Relaxed surfaces of WCS (P63mc)

Miller indices refer to the conventional cell with roughly a = 3.0 Å, c = 9.1 Å. A slab's termination, or an adsorbate's site, needn't be the most stable one. Unless it was free, the lattice is the bulk crystal's, which may come from another functional.

A (0001) slab (4 C, 4 S and 4 W atoms), relaxed in r2SCAN with the first 6 atoms held:
12
Lattice="3.1478 0 0 -1.5739 2.7261 0 0 0 30.7365" pbc="T T F"
C 0 0 11.801
W 0 1.817 12.974
S 0 0 14.504
C 0 0 16.233
W 1.574 0.909 17.405
S 0 0 18.935
C 0 0 7.529
W 1.574 0.909 8.451
S 0 0 10.065
C 0 0 20.659
W 0 1.817 21.822
S 0 0 23.406

A (10-13) slab (24 C, 24 S and 24 W atoms), relaxed in r2SCAN with the first 28 atoms held:
72
Lattice="6.2956 0 0 1.5739 12.0597 0 0 0 26.7608" pbc="T T F"
S 1.574 0.912 11.206
S 4.722 0.912 11.206
C 1.574 9.137 11.377
C 4.722 9.137 11.377
S 3.148 6.017 12.208
S 6.296 6.017 12.208
C 1.574 2.183 12.379
C 4.722 2.183 12.379
W 3.148 3.661 12.506
W 6.296 3.661 12.506
W 3.148 9.382 12.84
W 6.296 9.382 12.84
S 1.574 11.123 13.209
S 4.722 11.123 13.209
C 3.148 7.288 13.38
C 6.296 7.288 13.38
S 1.574 4.169 14.211
S 4.722 4.169 14.211
C 3.148 0.334 14.382
C 6.296 0.334 14.382
W 1.574 1.812 14.509
W 4.722 1.812 14.509
W 1.574 7.534 14.843
W 4.722 7.534 14.843
S 3.148 9.274 15.213
S 6.296 9.274 15.213
C 1.574 5.44 15.384
C 4.722 5.44 15.384
C 6.296 0.748 7.696
S 3.132 9.602 8.013
S 6.31 9.597 8.016
C 1.576 6.065 8.393
C 4.72 6.068 8.39
W 3.147 7.274 8.615
W 6.297 7.265 8.625
W 1.515 0.903 8.899
W 4.782 0.901 8.899
S 3.148 2.676 8.886
S 6.296 2.91 8.968
C 3.135 10.838 9.3
C 6.31 10.837 9.3
C 3.149 3.981 10.303
S 1.576 7.891 10.251
S 4.72 7.889 10.25
C 6.295 3.983 10.384
W 1.593 5.472 10.449
W 4.703 5.474 10.45
W 1.574 11.197 10.811
W 4.721 11.19 10.781
S 3.144 2.314 16.174
S 6.299 2.312 16.173
C 3.148 10.595 16.332
C 6.296 10.6 16.322
W 0.005 0.015 16.541
W 3.144 0.016 16.541
W 3.153 5.698 16.88
W 6.29 5.691 16.875
C 3.154 3.628 17.258
C 6.289 3.624 17.257
S 1.567 7.434 17.277
S 4.728 7.441 17.269
C 1.548 8.949 18.212
C 4.749 8.953 18.217
S 4.722 0.609 18.346
W 3.147 10.153 18.293
W 6.297 10.217 18.282
S 1.574 0.439 18.417
W 4.722 3.731 18.642
W 1.573 3.742 18.694
C 1.573 1.941 19.19
S 3.186 5.387 19.396
S 6.257 5.387 19.396
